Relaxed point defects in AgCO2N3 (Pbcm)

Each is one defect in a periodic cell, named by the atoms that it adds and removes. Nearby atoms may have rearranged, and its site needn't be the most stable one. Unless it was free, the lattice is the bulk crystal's, which may come from another functional.

One O vacancy (Ag16C16N48O31), loosely relaxed in r2SCAN:
111
Lattice="0 0 11.33 0 12.3356 0 -11.0716 0 5.665" pbc="T T T"
N -1.227 0.938 1.416
N -2.572 1.204 1.414
O -2.124 6.436 1.419
O -2.649 8.567 1.418
Ag -0.133 8.809 1.418
N -0.561 10.891 1.418
C -0.939 11.996 1.417
C -4.575 0.359 4.241
N -4.941 1.467 4.235
O -2.881 3.774 4.245
N -2.58 4.979 4.247
N -1.237 5.249 4.249
O -3.407 5.906 4.246
C -6.492 6.528 4.248
C -0.957 6.528 4.249
N -6.127 7.636 4.247
N -0.593 7.637 4.248
Ag -5.652 9.704 4.243
O -8.193 9.923 4.23
O -2.655 9.936 4.25
N -2.954 11.142 4.246
N -4.295 11.415 4.244
O -7.653 12.05 4.219
O -2.125 12.067 4.245
Ag -5.415 3.532 4.258
N -8.116 4.981 4.255
N -6.773 5.249 4.252
Ag -0.128 9.713 4.255
O -3.416 0.258 7.08
N -6.825 0.916 7.081
N -1.248 0.925 7.081
N -8.167 1.085 7.082
N -2.597 1.191 7.081
O -8.489 2.28 7.083
O -2.904 2.392 7.081
Ag -10.95 2.651 7.084
Ag -5.532 2.663 7.079
N -10.476 4.719 7.08
N -4.949 4.693 7.081
C -10.108 5.827 7.081
C -4.58 5.8 7.081
O -7.659 6.447 7.084
O -2.129 6.42 7.084
N -9.826 7.106 7.082
N -4.297 7.079 7.081
N -2.954 7.348 7.083
N -8.485 7.375 7.083
O -8.18 8.579 7.085
O -2.652 8.554 7.084
Ag -5.637 8.806 7.079
Ag -0.117 8.806 7.085
N -6.108 10.877 7.08
N -0.596 10.875 7.082
C -6.481 11.983 7.081
C -0.962 11.983 7.081
C -10.102 0.36 9.9
C -4.576 0.359 9.921
N -10.469 1.468 9.89
N -4.941 1.467 9.926
Ag -10.947 3.538 9.912
Ag -5.416 3.535 9.91
O -8.417 3.775 9.9
O -2.882 3.773 9.912
N -8.115 4.98 9.906
N -2.58 4.978 9.913
N -6.773 5.249 9.914
N -1.237 5.249 9.914
O -8.942 5.907 9.907
O -3.407 5.905 9.911
C -6.491 6.528 9.916
C -0.957 6.528 9.915
N -6.126 7.637 9.918
N -0.593 7.637 9.917
Ag -5.652 9.706 9.919
Ag -0.127 9.712 9.906
O -8.193 9.926 9.936
O -2.655 9.937 9.917
N -8.485 11.133 9.933
N -2.955 11.143 9.919
N -9.827 11.415 9.905
N -4.296 11.415 9.918
O -7.653 12.053 9.947
O -2.125 12.067 9.923
O -8.945 0.27 12.744
O -3.393 0.273 12.743
N -6.774 0.923 12.746
N -8.116 1.195 12.745
O -8.417 2.401 12.745
O -2.877 2.408 12.743
Ag -10.965 2.633 12.749
Ag -5.419 2.636 12.748
N -10.478 4.698 12.745
N -4.939 4.703 12.746
C -10.114 5.807 12.745
C -4.573 5.811 12.746
O -7.665 6.43 12.75
N -9.834 7.087 12.746
N -4.293 7.091 12.746
N -8.492 7.356 12.749
N -2.952 7.361 12.748
O -8.189 8.561 12.749
Ag -5.658 8.8 12.746
N -6.128 10.87 12.746
C -6.493 11.979 12.746
C -10.103 0.359 15.592
N -10.469 1.467 15.6
Ag -10.948 3.537 15.576
O -8.418 3.776 15.591
O -8.943 5.908 15.58
N -8.485 11.13 15.561
N -9.827 11.413 15.588
